Relaxed surfaces of WSi4Ti2Ta14B18 (Cmmm)

Miller indices refer to the conventional cell with roughly a = 3.1 Å, b = 83.6 Å, c = 3.3 Å. A slab's termination, or an adsorbate's site, needn't be the most stable one. Unless it was free, the lattice is the bulk crystal's, which may come from another functional.

A (010) slab with Si4W beyond the crystal's formula (B18Si8Ta14Ti2W2), relaxed in r2SCAN:
44
Lattice="3.1445 0 0 0 3.2711 0 0 0 61.9028" pbc="T T F"
Si 0 0 7.4
Si 1.572 1.636 8.689
W 0 0 10.028
Si 1.572 1.636 11.352
Si 0 0 12.632
Ti 1.572 1.636 14.015
B 0 0 14.782
B 1.572 0 15.666
Ta 0 1.636 16.584
B 1.572 0 17.48
B 0 0 18.445
Ta 1.572 1.636 19.179
Ta 0 0 20.994
B 1.572 1.636 21.742
B 0 1.636 22.782
Ta 1.572 0 23.523
Ta 0 1.636 25.34
B 1.572 0 26.084
B 0 0 27.126
Ta 1.572 1.636 27.869
Ta 0 0 29.688
B 1.572 1.636 30.43
B 0 1.636 31.473
Ta 1.572 0 32.215
Ta 0 1.636 34.034
B 1.572 0 34.777
B 0 0 35.819
Ta 1.572 1.636 36.563
Ta 0 0 38.38
B 1.572 1.636 39.121
B 0 1.636 40.161
Ta 1.572 0 40.909
Ta 0 1.636 42.723
B 1.572 0 43.457
B 0 0 44.423
Ta 1.572 1.636 45.319
B 0 0 46.237
B 1.572 0 47.121
Ti 0 1.636 47.888
Si 1.572 0 49.271
Si 0 1.636 50.551
W 1.572 0 51.874
Si 0 1.636 53.214
Si 1.572 0 54.503

A (010) slab with Si2W beyond the crystal's formula (B18Si6Ta14Ti2W2), relaxed in r2SCAN:
42
Lattice="3.1445 0 0 0 3.2711 0 0 0 59.3545" pbc="T T F"
Si 0 1.636 7.57
W 1.572 0 8.799
Si 0 1.636 10.107
Si 1.572 0 11.35
Ti 0 1.636 12.736
B 1.572 0 13.508
B 0 0 14.389
Ta 1.572 1.636 15.31
B 0 0 16.205
B 1.572 0 17.17
Ta 0 1.636 17.905
Ta 1.572 0 19.719
B 0 1.636 20.468
B 1.572 1.636 21.508
Ta 0 0 22.249
Ta 1.572 1.636 24.066
B 0 0 24.81
B 1.572 0 25.851
Ta 0 1.636 26.594
Ta 1.572 0 28.414
B 0 1.636 29.156
B 1.572 1.636 30.198
Ta 0 0 30.941
Ta 1.572 1.636 32.76
B 0 0 33.503
B 1.572 0 34.544
Ta 0 1.636 35.288
Ta 1.572 0 37.106
B 0 1.636 37.847
B 1.572 1.636 38.887
Ta 0 0 39.635
Ta 1.572 1.636 41.449
B 0 0 42.184
B 1.572 0 43.15
Ta 0 1.636 44.045
B 1.572 0 44.966
B 0 0 45.847
Ti 1.572 1.636 46.618
Si 0 0 48.005
Si 1.572 1.636 49.248
W 0 0 50.556
Si 1.572 1.636 51.784

A (010) slab with B18Si2Ta14Ti2 beyond the crystal's formula (B36Si6Ta28Ti4W), relaxed in r2SCAN:
75
Lattice="3.1445 0 0 0 3.2711 0 0 0 93.3214" pbc="T T F"
Si 0 0 7.45
Ti 1.572 1.636 8.805
B 0 0 9.55
B 1.572 0 10.466
Ta 0 1.636 11.38
B 1.572 0 12.269
B 0 0 13.244
Ta 1.572 1.636 13.968
Ta 0 0 15.784
B 1.572 1.636 16.531
B 0 1.636 17.573
Ta 1.572 0 18.314
Ta 0 1.636 20.131
B 1.572 0 20.878
B 0 0 21.917
Ta 1.572 1.636 22.662
Ta 0 0 24.481
B 1.572 1.636 25.225
B 0 1.636 26.266
Ta 1.572 0 27.01
Ta 0 1.636 28.829
B 1.572 0 29.573
B 0 0 30.614
Ta 1.572 1.636 31.359
Ta 0 0 33.176
B 1.572 1.636 33.918
B 0 1.636 34.958
Ta 1.572 0 35.707
Ta 0 1.636 37.521
B 1.572 0 38.259
B 0 0 39.222
Ta 1.572 1.636 40.119
B 0 0 41.038
B 1.572 0 41.917
Ti 0 1.636 42.692
Si 1.572 0 44.062
Si 0 1.636 45.337
W 1.572 0 46.661
Si 0 1.636 47.985
Si 1.572 0 49.259
Ti 0 1.636 50.629
B 1.572 0 51.404
B 0 0 52.283
Ta 1.572 1.636 53.203
B 0 0 54.099
B 1.572 0 55.062
Ta 0 1.636 55.8
Ta 1.572 0 57.615
B 0 1.636 58.363
B 1.572 1.636 59.403
Ta 0 0 60.145
Ta 1.572 1.636 61.963
B 0 0 62.707
B 1.572 0 63.749
Ta 0 1.636 64.492
Ta 1.572 0 66.312
B 0 1.636 67.055
B 1.572 1.636 68.096
Ta 0 0 68.841
Ta 1.572 1.636 70.66
B 0 0 71.405
B 1.572 0 72.444
Ta 0 1.636 73.19
Ta 1.572 0 75.008
B 0 1.636 75.749
B 1.572 1.636 76.79
Ta 0 0 77.538
Ta 1.572 1.636 79.354
B 0 0 80.078
B 1.572 0 81.052
Ta 0 1.636 81.942
B 1.572 0 82.855
B 0 0 83.771
Ti 1.572 1.636 84.517
Si 0 0 85.871

A (010) slab with B14Ta14 beyond the crystal's formula (B32Si4Ta28Ti2W), relaxed in r2SCAN:
67
Lattice="3.1445 0 0 0 3.2711 0 0 0 85.4426" pbc="T T F"
Ta 0 1.636 7.506
B 1.572 0 8.254
B 0 0 9.229
Ta 1.572 1.636 10.004
Ta 0 0 11.853
B 1.572 1.636 12.588
B 0 1.636 13.622
Ta 1.572 0 14.367
Ta 0 1.636 16.194
B 1.572 0 16.939
B 0 0 17.974
Ta 1.572 1.636 18.724
Ta 0 0 20.542
B 1.572 1.636 21.288
B 0 1.636 22.327
Ta 1.572 0 23.071
Ta 0 1.636 24.89
B 1.572 0 25.635
B 0 0 26.675
Ta 1.572 1.636 27.42
Ta 0 0 29.238
B 1.572 1.636 29.98
B 0 1.636 31.02
Ta 1.572 0 31.768
Ta 0 1.636 33.582
B 1.572 0 34.32
B 0 0 35.283
Ta 1.572 1.636 36.18
B 0 0 37.099
B 1.572 0 37.978
Ti 0 1.636 38.753
Si 1.572 0 40.123
Si 0 1.636 41.398
W 1.572 0 42.721
Si 0 1.636 44.045
Si 1.572 0 45.32
Ti 0 1.636 46.69
B 1.572 0 47.464
B 0 0 48.343
Ta 1.572 1.636 49.263
B 0 0 50.159
B 1.572 0 51.123
Ta 0 1.636 51.86
Ta 1.572 0 53.675
B 0 1.636 54.423
B 1.572 1.636 55.463
Ta 0 0 56.205
Ta 1.572 1.636 58.023
B 0 0 58.767
B 1.572 0 59.808
Ta 0 1.636 60.552
Ta 1.572 0 62.371
B 0 1.636 63.116
B 1.572 1.636 64.154
Ta 0 0 64.901
Ta 1.572 1.636 66.719
B 0 0 67.469
B 1.572 0 68.504
Ta 0 1.636 69.249
Ta 1.572 0 71.076
B 0 1.636 71.82
B 1.572 1.636 72.855
Ta 0 0 73.59
Ta 1.572 1.636 75.439
B 0 0 76.214
B 1.572 0 77.189
Ta 0 1.636 77.936
